Relaxed structures from a DFT study of interstitial H near the interface of SiO2 on Si(110)

They can include metastable forms and reference structures, such as a clean host or a free molecule. Learned potentials proposed many of the starting structures, and made any amorphous part.

A periodic cell (H13O146Si304, charge +1), relaxed in HSE06:
463
Lattice="10.8886 11.5491 0 -10.8886 11.5491 0 -0.1241 0.8352 31.0585" pbc="T T T"
Si 1.542 4.09 0.547
Si -9.367 11.864 0.627
Si 1.511 11.861 0.646
Si 1.525 15.639 0.552
Si -2.921 17.637 0.633
Si 2.877 6.048 0.686
Si -2.932 6.084 0.662
Si 1.444 7.895 0.69
Si -8.151 9.868 0.735
Si 2.729 9.864 0.734
Si -2.954 13.716 0.658
Si 7.928 13.719 0.659
Si 2.865 17.594 0.691
Si 1.447 19.454 0.687
Si -2.828 9.928 0.822
Si 8.072 9.941 0.807
Si -7.968 13.747 0.797
Si 2.913 13.747 0.796
Si -4.206 8.035 0.881
Si 6.699 8.042 0.856
Si -4.257 11.768 0.858
Si 6.63 11.769 0.865
Si -4.207 15.69 0.861
Si 6.671 15.687 0.878
Si 0.032 4.119 2.439
Si 0.014 0.299 2.495
Si -1.38 2.204 2.453
Si -1.369 6.04 2.466
Si 0.012 11.845 2.514
Si -1.379 13.75 2.458
Si 0.03 15.667 2.45
Si -1.367 17.591 2.451
Si -0.006 7.957 2.562
Si -1.346 9.906 2.63
Si -0.004 19.509 2.558
Si -1.343 21.458 2.621
Si 4.079 6.043 2.706
Si -6.89 9.883 2.72
Si 3.998 9.88 2.716
Si 4.065 17.588 2.715
Si -5.511 7.99 2.796
Si 5.392 7.996 2.777
Si -5.538 11.798 2.787
Si 5.344 11.799 2.789
Si -6.82 13.758 2.811
Si 4.056 13.756 2.816
Si -5.479 15.674 2.793
Si 5.397 15.671 2.807
Si 1.289 4.129 4.476
Si -2.702 6.041 4.47
Si 1.297 7.962 4.539
Si -9.596 11.832 4.507
Si 1.293 11.827 4.521
Si -2.703 13.745 4.464
Si 8.184 13.747 4.461
Si 1.284 15.676 4.49
Si -2.698 17.593 4.457
Si 1.296 19.513 4.538
Si 2.656 6.045 4.56
Si -4.062 7.967 4.614
Si 6.832 7.971 4.601
Si -8.258 9.897 4.593
Si -2.708 9.895 4.565
Si 2.634 9.893 4.594
Si 8.183 9.901 4.556
Si -4.065 11.817 4.59
Si 6.82 11.82 4.592
Si -8.255 13.756 4.624
Si 2.629 13.754 4.634
Si -4.047 15.673 4.604
Si 6.834 15.671 4.616
Si 2.648 17.593 4.572
Si -1.392 2.197 6.424
Si -0.041 4.126 6.426
Si -1.395 6.048 6.435
Si -1.39 13.742 6.428
Si -0.045 15.673 6.438
Si -1.393 17.599 6.426
Si -0.037 0.276 6.453
Si 4.057 6.043 6.46
Si -5.472 7.967 6.501
Si -0.037 7.964 6.476
Si 5.423 7.969 6.489
Si -6.836 9.897 6.475
Si -1.386 9.891 6.498
Si 4.054 9.897 6.477
Si -5.469 11.824 6.481
Si -0.039 11.818 6.462
Si 5.419 11.826 6.487
Si -6.833 13.751 6.494
Si 4.051 13.75 6.505
Si -5.461 15.671 6.483
Si 5.424 15.671 6.5
Si 4.05 17.59 6.472
Si -0.039 19.518 6.472
Si -1.384 21.448 6.49
Si -2.765 17.599 8.349
Si 1.334 4.124 8.352
Si -2.766 6.048 8.361
Si 2.702 6.045 8.384
Si -4.13 7.966 8.43
Si 1.341 7.968 8.389
Si 6.767 7.974 8.415
Si -8.19 9.896 8.401
Si -2.768 9.889 8.402
Si 2.701 9.893 8.405
Si 8.124 9.9 8.396
Si -9.55 11.824 8.373
Si -4.121 11.818 8.401
Si 1.336 11.816 8.382
Si 6.766 11.825 8.408
Si -8.192 13.749 8.405
Si -2.761 13.743 8.352
Si 2.69 13.746 8.416
Si 8.127 13.748 8.353
Si -4.115 15.67 8.397
Si 1.328 15.67 8.369
Si 6.767 15.671 8.417
Si 2.693 17.593 8.397
Si 1.339 19.521 8.385
Si -1.396 2.2 10.271
Si -0.038 4.128 10.271
Si 4.058 6.05 10.31
Si -1.399 6.051 10.277
Si -0.027 7.967 10.312
Si 5.415 7.976 10.342
Si -6.841 9.891 10.333
Si -1.398 9.88 10.314
Si 4.052 9.896 10.336
Si -10.921 11.826 10.293
Si -5.482 11.814 10.316
Si -0.04 11.807 10.299
Si 5.404 11.824 10.328
Si -6.837 13.744 10.325
Si -1.394 13.737 10.272
Si 4.041 13.747 10.338
Si -5.478 15.67 10.307
Si -0.044 15.671 10.291
Si 5.404 15.67 10.334
Si -1.394 17.602 10.263
Si 4.041 17.591 10.329
Si -0.034 19.524 10.302
Si -1.391 21.452 10.305
Si -5.486 7.965 10.358
Si 1.323 4.134 12.195
Si -2.756 6.048 12.205
Si 2.692 6.053 12.223
Si 1.328 7.971 12.248
Si -8.214 9.893 12.247
Si -2.751 9.868 12.243
Si 8.146 9.911 12.232
Si -9.566 11.818 12.224
Si -4.108 11.794 12.219
Si 1.318 11.805 12.226
Si 6.768 11.824 12.24
Si -2.761 13.728 12.189
Si 2.655 13.743 12.24
Si 8.129 13.75 12.195
Si -8.218 13.75 12.227
Si -4.097 15.671 12.2
Si 1.302 15.671 12.232
Si 6.767 15.675 12.244
Si -2.751 17.606 12.182
Si 2.667 17.591 12.243
Si 1.317 19.523 12.236
Si -4.139 7.957 12.295
Si 6.786 7.99 12.261
Si 2.688 9.894 12.259
Si -1.373 2.2 14.088
Si -0.024 4.126 14.119
Si -1.396 6.053 14.119
Si 4.082 6.076 14.124
Si -5.51 11.799 14.101
Si -6.821 13.737 14.114
Si -1.387 13.708 14.095
Si 4.026 13.749 14.143
Si -5.482 15.673 14.09
Si -1.396 17.625 14.097
Si -5.529 7.961 14.23
Si -0.009 7.952 14.193
Si 5.413 8.005 14.183
Si -6.877 9.889 14.188
Si -1.392 9.863 14.168
Si 4.034 9.904 14.2
Si -0.032 11.792 14.154
Si 5.389 11.839 14.155
Si -0.079 15.659 14.151
Si 5.381 15.663 14.154
Si 4 17.578 14.183
Si -0.033 19.539 14.168
Si -1.394 21.459 14.162
Si -0.019 23.381 14.158
Si 1.473 4.106 15.945
Si -2.825 17.652 15.949
Si -2.835 6.052 15.976
Si -2.835 9.885 16.03
Si 8.07 9.931 16.039
Si -4.187 11.789 16.019
Si -2.79 13.684 15.958
Si 8.199 13.762 16.011
Si 6.768 15.644 16.045
Si -4.084 15.659 15.962
Si 2.771 6.032 16.059
Si -8.22 9.908 16.139
Si 1.354 11.808 16.067
Si -9.548 11.87 16.093
Si 6.768 11.87 16.051
Si -8.085 13.73 16.076
Si 2.737 13.707 16.105
Si 1.284 15.559 16.076
Si 2.603 17.548 16.101
Si 1.305 19.539 16.115
Si 1.327 7.931 16.156
Si -4.213 7.976 16.193
Si 6.68 8.018 16.174
Si 2.684 9.864 16.154
Si 0.171 4.238 17.827
Si -1.403 5.962 17.789
Si -1.401 17.855 17.764
Si -1.26 2.392 17.897
Si -1.486 9.952 17.923
Si -1.476 21.65 17.932
Si 4.127 5.921 18.003
Si -0.207 7.968 17.982
Si -5.469 11.746 17.999
Si 0.007 11.777 17.977
Si 5.446 11.793 17.998
Si -1.667 13.44 17.997
Si -6.698 13.743 18.015
Si 4.112 13.727 18.028
Si -5.269 15.612 17.954
Si 5.451 15.654 18.004
Si 0.044 16.056 18.011
Si 4.011 17.517 17.98
Si -0.128 19.738 17.981
Si -0.035 23.472 18.019
Si 3.981 9.968 18.147
Si -5.633 7.929 18.159
Si 5.281 7.938 18.16
Si -6.953 9.953 18.151
O -1.357 15.075 18.601
H -2.665 13.071 19.017
O -2.298 5.531 19.112
O 8.589 14.338 19.113
O -4.05 15.486 19.118
O -2.276 17.475 19.147
H 3.219 13.74 19.224
H -7.582 13.816 19.215
O 0.995 4.374 19.26
O -2.339 10.093 19.329
O 8.545 10.166 19.331
O -4.518 11.597 19.332
O 6.398 11.71 19.335
O 3.204 5.804 19.351
O 0.856 11.631 19.37
O -10.027 11.709 19.383
O 6.369 15.699 19.377
O 0.954 16.062 19.358
O 3.156 17.483 19.384
O -7.836 10.267 19.518
O 3.106 10.286 19.519
Si -2.578 15.95 19.532
O -4.85 7.645 19.598
O 6.094 7.694 19.584
Si -2.935 4.16 19.698
Si 1.924 5.315 20.196
Si -3.466 10.789 20.249
Si 0.29 7.93 20.266
Si -9.16 10.735 20.346
Si 1.754 10.677 20.335
Si 7.431 10.878 20.252
Si 1.93 16.99 20.287
Si 0.268 19.571 20.29
O 1.123 6.611 20.717
O 1.019 9.3 20.724
O 1.098 18.268 20.8
O 0.948 20.945 20.784
H -1.021 7.891 20.934
H -1.08 19.504 20.873
O -2.198 15.633 21.036
Si -4.799 8.14 21.133
Si 6.131 8.198 21.114
O -4.191 9.637 21.105
O 6.699 9.708 21.09
O -2.599 4.138 21.25
O -2.827 11.863 21.274
O 8.072 11.926 21.294
O 2.407 4.485 21.479
O 2.454 16.139 21.533
O -8.928 11.516 21.721
O 1.944 11.477 21.709
O -6.276 8.213 21.799
O 4.656 8.235 21.787
O -3.937 7.164 22.112
O -3.881 18.748 22.056
O -5.982 15.525 22.25
O 3.01 13.69 22.336
O -7.8 13.655 22.409
O 4.918 15.508 22.371
Si -7.566 15.243 22.516
Si 3.321 15.256 22.552
Si -2.056 16.139 22.576
Si -2.175 4.597 22.718
O -4.332 13.539 22.701
O -1.659 17.709 22.686
O -1.716 6.156 22.799
Si -3.227 12.37 22.759
Si 7.695 12.378 22.801
O 6.587 13.544 22.817
Si 2.051 12.533 22.926
Si -8.821 12.537 22.963
O -0.945 3.713 23.241
Si -4.816 14.976 23.24
Si -2.754 18.785 23.238
Si -2.806 7.253 23.293
O -0.9 15.269 23.255
O -3.511 15.931 23.256
O 0.694 1.696 23.438
Si -6.459 8.333 23.406
Si 4.473 8.346 23.395
O -2.498 8.848 23.438
O 0.657 13.188 23.418
Si 6.064 14.954 23.39
O -2.438 20.373 23.443
O -3.891 11.155 23.549
O -1.916 12.865 23.527
O -3.543 4.375 23.574
O 7.043 11.128 23.551
O 9.023 12.822 23.572
O -7.696 9.28 23.767
O 3.261 9.322 23.762
Si -0.694 2.292 23.977
O 4.104 6.881 23.991
O -5.082 8.917 24.037
O 5.867 8.884 24.028
Si -0.706 13.824 23.968
O 4.1 18.412 24.015
O 2.973 4.083 24.052
O 2.924 15.587 24.09
Si -3.675 9.706 24.188
Si 7.268 9.682 24.188
O 2.691 11.801 24.22
O -8.226 11.767 24.256
O 0.829 10.072 24.603
O 0.781 21.607 24.636
H 0.419 9.211 24.667
O -5.474 14.913 24.729
H 0.361 20.749 24.676
Si -8.512 10.257 24.769
Si 2.422 10.291 24.75
O 5.339 14.82 24.839
O -3.009 18.309 24.781
O -3.049 6.837 24.857
Si -6.923 15.375 25.316
Si 3.899 15.34 25.371
Si 3.619 6.709 25.531
O -0.779 2.537 25.58
O -0.793 14.047 25.574
Si 3.608 18.24 25.553
O 2.016 6.947 25.654
O -3.295 9.934 25.738
O 7.634 9.909 25.741
O 2.006 18.487 25.662
O -0.59 7.153 25.935
O -0.592 18.665 25.928
O 4.053 5.251 26.082
Si -2.069 6.475 26.1
O -1.823 16.391 26.13
O 4.013 16.778 26.11
Si -2.07 17.984 26.067
O -1.81 4.882 26.15
H 6.711 12.249 26.22
O -8.012 10.014 26.293
O 2.909 10.056 26.28
H -4.207 12.261 26.284
O -7.517 14.235 26.282
O 3.271 14.224 26.331
O -6.518 7.839 26.377
O 4.379 7.862 26.35
Si 0.818 7.034 26.734
Si 0.809 18.564 26.742
Si -1.415 3.439 26.763
Si -4.108 10.889 26.78
Si 6.815 10.892 26.756
Si -1.421 14.958 26.758
O -5.569 10.27 26.969
O 5.357 10.27 26.963
Si -6.806 9.271 27.074
Si 4.105 9.29 27.058
O -2.748 7.035 27.45
O -2.746 14.329 27.45
O 8.146 14.354 27.448
O -2.775 18.563 27.397
O 1.39 12.84 27.614
O -9.452 12.855 27.564
O 0.886 5.769 27.701
O 1.027 8.312 27.685
Si -8.177 13.835 27.696
O 0.887 17.299 27.71
O 1.004 19.843 27.689
Si 2.662 13.817 27.758
O -0.375 3.577 27.996
O -0.388 15.117 27.993
O -3.383 10.861 28.22
O 7.533 10.916 28.198
O 2.222 3.641 28.439
O -1.004 12.012 28.383
O 9.924 12.041 28.361
O -1.183 9.416 28.527
O 2.188 15.167 28.519
O -1.18 20.997 28.526
Si 0.833 4.45 28.602
O -7.019 8.892 28.634
O 3.883 8.901 28.615
O -7.105 13.045 28.616
O 3.759 13.031 28.649
Si 0.805 15.993 28.628
O -3.515 4.956 28.734
Si -10.284 12.124 28.741
O -3.488 16.499 28.724
Si -3.472 6.551 28.804
Si 0.558 12.107 28.784
Si -3.417 14.905 28.809
Si 7.459 14.91 28.806
Si -3.472 18.096 28.775
O -4.979 7.14 28.881
Si 0.379 9.171 28.872
Si -1.945 10.793 28.901
Si 8.966 10.839 28.888
O -4.939 14.403 28.901
O 5.941 14.389 28.892
O -4.982 18.676 28.862
Si 0.381 20.737 28.862
O 1.156 22.158 28.908
O 1.131 10.602 28.952
Si -6.129 7.989 29.647
Si 4.767 7.992 29.628
Si -6.072 13.612 29.717
Si 4.813 13.606 29.726
O -2.602 6.98 30.114
O -2.568 14.475 30.13
O 8.306 14.481 30.13
O -2.599 18.54 30.08
O 0.61 4.826 30.157
O -10.143 12.874 30.171
O 0.688 12.863 30.21
O 0.563 16.386 30.177
O 0.502 8.492 30.328
O 0.502 20.073 30.325
O 3.76 7.011 30.434
O 3.758 18.546 30.445
O -2.062 10.87 30.503
O 8.838 10.926 30.49
O 5.528 8.986 30.643
O -5.36 12.448 30.578
O 5.529 12.443 30.585
O -5.378 8.984 30.67
H -7.33 10.705 30.655
H 3.55 10.701 30.654
O -6.891 14.579 30.718
O 4.006 14.578 30.734
H -5.295 16.57 30.792
H 5.586 16.577 30.807

A periodic cell (H13O146Si304, net moment 1 μB), relaxed in HSE06:
463
Lattice="10.8886 11.5491 0 -10.8886 11.5491 0 -0.1241 0.8352 31.0585" pbc="T T T"
Si 1.53 4.094 0.548
Si 1.525 15.64 0.543
Si -9.376 11.864 0.641
Si 1.512 11.863 0.641
Si 2.87 6.047 0.693
Si -2.929 6.085 0.658
Si 1.443 7.899 0.693
Si -8.158 9.866 0.734
Si 2.731 9.866 0.736
Si -2.956 13.715 0.652
Si 7.931 13.715 0.655
Si -2.929 17.635 0.66
Si 2.866 17.595 0.688
Si 1.441 19.449 0.689
Si -2.827 9.931 0.818
Si 8.063 9.933 0.82
Si -7.974 13.749 0.792
Si 2.912 13.75 0.79
Si -4.203 8.036 0.874
Si 6.686 8.038 0.875
Si -4.26 11.768 0.855
Si 6.626 11.768 0.858
Si -4.212 15.686 0.871
Si 6.676 15.686 0.873
Si 0.031 4.118 2.444
Si 0.031 15.667 2.443
Si 0.013 0.298 2.508
Si -1.38 2.202 2.453
Si -1.367 6.041 2.463
Si 0.014 11.847 2.509
Si -1.38 13.751 2.453
Si -1.367 17.591 2.463
Si -0.005 7.959 2.564
Si -1.344 9.908 2.626
Si -0.004 19.508 2.562
Si -1.345 21.458 2.628
Si 4.074 6.04 2.711
Si -6.89 9.883 2.716
Si 3.997 9.883 2.719
Si 4.07 17.588 2.708
Si -5.507 7.992 2.79
Si 5.383 7.994 2.791
Si -5.54 11.799 2.784
Si 5.346 11.8 2.786
Si -6.828 13.757 2.808
Si 4.059 13.758 2.808
Si -5.484 15.671 2.801
Si 5.402 15.671 2.802
Si 1.289 4.128 4.48
Si -2.697 6.043 4.467
Si 1.3 7.964 4.54
Si -9.593 11.83 4.515
Si 1.296 11.83 4.517
Si -2.7 13.745 4.462
Si 8.187 13.746 4.461
Si 1.288 15.677 4.481
Si -2.697 17.592 4.466
Si 1.3 19.513 4.538
Si 2.655 6.044 4.565
Si -4.057 7.969 4.608
Si 6.833 7.97 4.608
Si -8.253 9.897 4.593
Si -2.704 9.899 4.561
Si 2.635 9.897 4.596
Si 8.184 9.9 4.562
Si -4.064 11.819 4.587
Si 6.823 11.82 4.589
Si -8.254 13.755 4.626
Si 2.635 13.756 4.628
Si -4.047 15.671 4.609
Si 6.84 15.672 4.611
Si 2.654 17.593 4.564
Si -1.387 2.196 6.424
Si -0.038 4.126 6.428
Si -1.389 6.05 6.433
Si -1.386 13.744 6.426
Si -0.038 15.674 6.43
Si -1.389 17.599 6.431
Si -0.034 0.274 6.458
Si 4.06 6.043 6.462
Si -5.463 7.969 6.496
Si -0.032 7.967 6.477
Si 5.426 7.969 6.495
Si -6.829 9.898 6.475
Si -1.38 9.896 6.493
Si 4.059 9.898 6.478
Si -5.463 11.825 6.482
Si -0.033 11.822 6.461
Si 5.425 11.826 6.484
Si -6.829 13.751 6.495
Si 4.059 13.752 6.497
Si -5.457 15.671 6.49
Si 5.432 15.672 6.495
Si 4.059 17.592 6.463
Si -0.033 19.517 6.474
Si -1.38 21.445 6.493
Si 1.34 4.123 8.352
Si 2.707 6.045 8.385
Si -2.757 6.05 8.358
Si -4.118 7.972 8.422
Si 1.349 7.97 8.388
Si 6.771 7.972 8.421
Si -8.18 9.896 8.402
Si -2.757 9.895 8.399
Si 2.708 9.896 8.406
Si 8.13 9.896 8.399
Si -9.542 11.821 8.375
Si -4.114 11.822 8.403
Si 1.347 11.822 8.378
Si 6.774 11.823 8.404
Si -8.187 13.748 8.405
Si -2.752 13.745 8.355
Si 2.702 13.749 8.408
Si 8.135 13.747 8.352
Si -4.111 15.67 8.404
Si 1.339 15.672 8.357
Si 6.778 15.672 8.412
Si -2.758 17.598 8.355
Si 2.705 17.594 8.386
Si 1.348 19.52 8.384
Si -1.384 2.196 10.268
Si -0.029 4.127 10.271
Si 4.062 6.049 10.31
Si -1.385 6.054 10.272
Si -5.469 7.972 10.35
Si -0.017 7.973 10.311
Si 5.42 7.974 10.348
Si -6.829 9.894 10.334
Si -1.379 9.894 10.305
Si 4.059 9.896 10.339
Si -10.913 11.819 10.293
Si -5.47 11.819 10.323
Si -0.022 11.818 10.298
Si 5.415 11.822 10.324
Si -6.832 13.745 10.324
Si -1.384 13.743 10.274
Si 4.055 13.748 10.329
Si -5.472 15.669 10.316
Si -0.028 15.674 10.278
Si 5.417 15.672 10.327
Si -1.386 17.6 10.267
Si 4.06 17.597 10.313
Si -0.021 19.519 10.303
Si -1.38 21.443 10.304
Si 1.33 4.131 12.196
Si -2.74 6.054 12.197
Si 2.694 6.054 12.22
Si 1.335 7.976 12.248
Si -8.2 9.89 12.25
Si -2.726 9.892 12.231
Si 8.158 9.898 12.229
Si -9.56 11.811 12.224
Si -4.097 11.806 12.23
Si 1.33 11.812 12.231
Si 6.788 11.813 12.229
Si -8.214 13.744 12.224
Si -2.743 13.739 12.2
Si 2.676 13.745 12.231
Si 8.142 13.745 12.189
Si -4.097 15.67 12.215
Si 1.327 15.678 12.21
Si 6.79 15.676 12.232
Si -2.743 17.6 12.189
Si 2.695 17.598 12.225
Si 1.33 19.518 12.238
Si -4.1 7.981 12.272
Si 6.791 7.982 12.268
Si 2.699 9.897 12.264
Si -1.364 2.193 14.084
Si -0.022 4.124 14.118
Si -1.385 6.059 14.113
Si 4.081 6.071 14.12
Si -5.492 11.8 14.124
Si 5.416 11.825 14.141
Si -6.819 13.726 14.108
Si -1.362 13.737 14.103
Si 4.067 13.738 14.119
Si -5.487 15.664 14.107
Si -0.029 15.672 14.132
Si 5.411 15.663 14.138
Si -1.389 17.607 14.104
Si 4.081 17.613 14.128
Si -5.473 7.989 14.201
Si -0.011 7.97 14.188
Si 5.421 7.993 14.197
Si -6.862 9.888 14.192
Si -1.385 9.884 14.166
Si 4.045 9.899 14.209
Si -0.019 11.81 14.162
Si -0.026 19.521 14.168
Si -1.387 21.44 14.161
Si -0.021 23.367 14.152
Si 1.472 4.103 15.943
Si -2.818 6.053 15.972
Si 2.74 6.054 16.034
Si -2.818 9.903 16.037
Si 8.077 9.905 16.039
Si -4.146 11.829 16.034
Si 6.788 11.854 16.044
Si -2.738 13.725 15.982
Si 8.212 13.751 16.01
Si -4.104 15.646 15.989
Si 1.439 15.645 15.974
Si 6.789 15.641 16.036
Si -2.817 17.609 15.962
Si 2.71 17.603 16.025
Si -8.234 9.889 16.131
Si 1.355 11.84 16.083
Si -9.556 11.852 16.086
Si -8.103 13.714 16.057
Si 2.774 13.719 16.064
Si 1.305 19.512 16.118
Si -4.188 7.985 16.187
Si 1.313 7.955 16.153
Si 6.701 7.988 16.184
Si 2.683 9.887 16.16
Si 0.181 4.2 17.837
Si -1.385 5.936 17.786
Si -1.394 17.594 17.786
Si -1.248 2.344 17.903
Si -1.471 9.96 17.935
Si 0.139 15.821 17.875
Si -1.466 21.544 17.935
Si 4.076 5.948 17.97
Si -0.214 7.958 17.987
Si -5.474 11.745 17.991
Si -0.005 11.805 17.994
Si 5.464 11.789 17.988
Si -6.74 13.725 17.998
Si 4.132 13.725 17.999
Si -5.365 15.627 17.959
Si 5.467 15.65 17.992
Si 4.036 17.518 17.957
Si -0.175 19.567 17.97
Si -0.043 23.395 18.015
Si -6.948 9.946 18.124
Si 3.994 9.969 18.15
Si -1.7 13.45 18.067
Si -5.617 7.93 18.153
Si 5.285 7.93 18.162
H -2.783 12.646 18.677
O -2.291 5.511 19.103
O 8.604 14.313 19.116
O -1.746 14.777 19.069
O -2.321 17.331 19.139
H 3.231 13.736 19.188
H -7.642 13.772 19.185
O -4.315 15.573 19.242
O 1 4.346 19.275
O 3.146 5.871 19.319
O -2.366 10.096 19.319
O 8.551 10.114 19.335
O 6.429 11.698 19.317
O 0.985 15.934 19.287
O 3.123 17.46 19.322
O -4.623 11.536 19.383
O -10.038 11.642 19.383
O 0.872 11.623 19.373
O 6.383 15.677 19.369
O -7.809 10.262 19.507
O 3.132 10.295 19.53
O -4.825 7.671 19.593
O 6.074 7.669 19.601
Si -2.923 4.139 19.69
Si -2.791 15.876 19.667
Si 1.917 5.317 20.195
Si -3.481 10.797 20.249
Si 7.442 10.851 20.242
Si 1.91 16.899 20.211
Si 0.292 7.922 20.268
Si -9.148 10.678 20.335
Si 1.767 10.672 20.334
Si 0.276 19.491 20.267
O 1.08 6.581 20.745
O 1.053 9.28 20.717
O 1.004 20.854 20.747
O 1.065 18.156 20.764
H -1.02 7.921 20.937
H -1.056 19.469 20.896
Si -4.776 8.147 21.132
Si 6.12 8.189 21.124
O -4.145 9.63 21.146
O 6.685 9.701 21.086
O -2.586 4.129 21.244
O -2.599 15.791 21.237
O -2.853 11.894 21.26
O 8.085 11.895 21.293
O 2.472 4.501 21.461
O 2.471 16.072 21.466
O -8.94 11.474 21.714
O 1.936 11.466 21.72
O -6.259 8.22 21.792
O 4.645 8.234 21.801
O -3.932 7.153 22.112
O -3.893 18.766 22.101
O -5.955 15.519 22.342
O 4.928 15.516 22.346
O -7.814 13.649 22.374
O 3.061 13.654 22.352
Si -7.549 15.233 22.521
Si 3.334 15.236 22.517
Si -2.167 4.591 22.71
Si -2.163 16.177 22.722
O -1.706 6.149 22.801
Si -3.206 12.373 22.764
Si 7.691 12.381 22.783
O -4.286 13.564 22.78
O 6.599 13.56 22.775
O -1.69 17.729 22.839
Si -8.825 12.523 22.934
Si 2.06 12.527 22.929
O -0.939 3.705 23.24
O -0.946 15.258 23.214
Si -2.801 7.244 23.289
Si -2.786 18.834 23.3
O 0.687 1.675 23.42
Si -6.447 8.337 23.395
Si 4.455 8.347 23.404
O -2.485 8.836 23.443
O 0.687 13.234 23.417
Si -4.815 14.966 23.365
Si 6.069 14.96 23.365
O -3.875 11.152 23.546
O -1.866 12.811 23.522
O -2.468 20.424 23.464
O -3.537 4.375 23.567
O 7.001 11.163 23.555
O 9.014 12.818 23.569
O -3.533 15.934 23.568
O -7.684 9.285 23.76
O 3.222 9.299 23.767
Si -0.702 13.833 23.946
Si -0.693 2.281 23.968
O 4.11 6.878 24.007
O -5.072 8.915 24.038
O 4.1 18.418 24.004
O 2.934 4.056 24.052
O 5.832 8.919 24.05
O 2.926 15.593 24.051
Si -3.663 9.703 24.18
Si 7.23 9.724 24.203
O -8.22 11.771 24.238
O 2.669 11.783 24.235
H 0.393 9.194 24.631
O 0.799 10.06 24.623
H 0.382 20.741 24.627
O 0.791 21.605 24.631
Si -8.502 10.263 24.756
Si 2.393 10.274 24.757
O -5.547 14.829 24.812
O 5.336 14.82 24.812
O -3.053 6.827 24.853
O -3.062 18.407 24.859
Si 3.892 15.342 25.336
Si -6.991 15.351 25.337
Si 3.606 6.702 25.539
Si 3.601 18.243 25.538
O -0.775 2.53 25.575
O 2.003 6.955 25.65
O -0.804 14.084 25.552
O -3.285 9.931 25.733
O 1.999 18.501 25.652
O 7.604 9.957 25.754
O -0.596 7.147 25.939
O -0.6 18.699 25.94
O -1.814 4.875 26.144
O 4.006 5.235 26.088
Si -2.075 6.468 26.095
O -1.829 16.433 26.133
O 3.999 16.775 26.086
Si -2.082 18.028 26.094
O -8.003 10.023 26.284
O 2.885 10.035 26.287
H -4.208 12.258 26.27
H 6.665 12.277 26.291
O -7.621 14.234 26.303
O 3.263 14.227 26.303
O -6.524 7.834 26.374
O 4.364 7.846 26.375
Si 0.811 7.03 26.736
Si -1.429 14.989 26.74
Si 0.807 18.583 26.737
Si -1.417 3.433 26.754
Si -4.103 10.887 26.768
Si 6.779 10.907 26.788
O -5.56 10.261 26.964
O 5.326 10.27 26.979
Si -6.803 9.27 27.064
Si 4.082 9.279 27.07
O -2.753 7.03 27.445
O 8.144 14.349 27.441
O -2.751 14.354 27.436
O -2.754 18.586 27.448
O -9.492 12.846 27.602
O 1.391 12.844 27.603
O 0.894 5.757 27.695
O 1.019 8.3 27.697
Si -8.221 13.827 27.733
Si 2.662 13.825 27.734
O 0.888 17.314 27.702
O 1.013 19.855 27.695
O -0.389 3.581 27.997
O -0.392 15.134 27.975
O -3.381 10.871 28.211
O 7.503 10.89 28.23
O -1.002 12.018 28.378
O 9.889 12.026 28.38
O 2.195 3.626 28.499
O -1.186 9.421 28.527
O 2.188 15.175 28.495
O -1.191 20.98 28.528
Si 0.813 4.454 28.616
O -7.016 8.896 28.627
O 3.868 8.897 28.631
O -7.121 13.042 28.625
O 3.762 13.043 28.628
Si 0.806 16.002 28.611
O -3.508 4.953 28.734
O -3.506 16.506 28.734
Si -3.473 6.549 28.801
Si -10.323 12.115 28.775
Si 0.562 12.11 28.775
Si -3.426 14.911 28.801
Si 7.463 14.907 28.802
Si -3.474 18.102 28.804
O -4.981 7.134 28.879
Si 0.374 9.174 28.873
O 1.131 10.603 28.942
Si -1.946 10.802 28.895
Si 8.944 10.813 28.902
O -4.945 14.397 28.89
O 5.943 14.391 28.888
O -4.983 18.686 28.88
Si 0.37 20.728 28.872
O 1.131 22.156 28.942
Si -6.129 7.991 29.64
Si 4.758 7.993 29.642
Si -6.076 13.61 29.714
Si 4.81 13.61 29.715
O -2.602 6.982 30.109
O -2.577 14.477 30.122
O 8.309 14.474 30.125
O -2.603 18.535 30.111
O 0.579 4.848 30.166
O -10.189 12.868 30.202
O 0.694 12.864 30.202
O 0.568 16.387 30.164
O 0.495 8.503 30.334
O 0.492 20.055 30.331
O 3.756 7.003 30.442
O 3.754 18.551 30.439
O -2.064 10.882 30.497
O 8.833 10.889 30.505
O -5.361 12.446 30.574
O 5.523 12.447 30.577
O -5.375 8.983 30.662
O 5.515 8.986 30.662
H -7.34 10.705 30.651
H 3.549 10.704 30.655
O -6.888 14.577 30.722
O 4 14.581 30.721
H -5.297 16.576 30.8
H 5.591 16.576 30.802
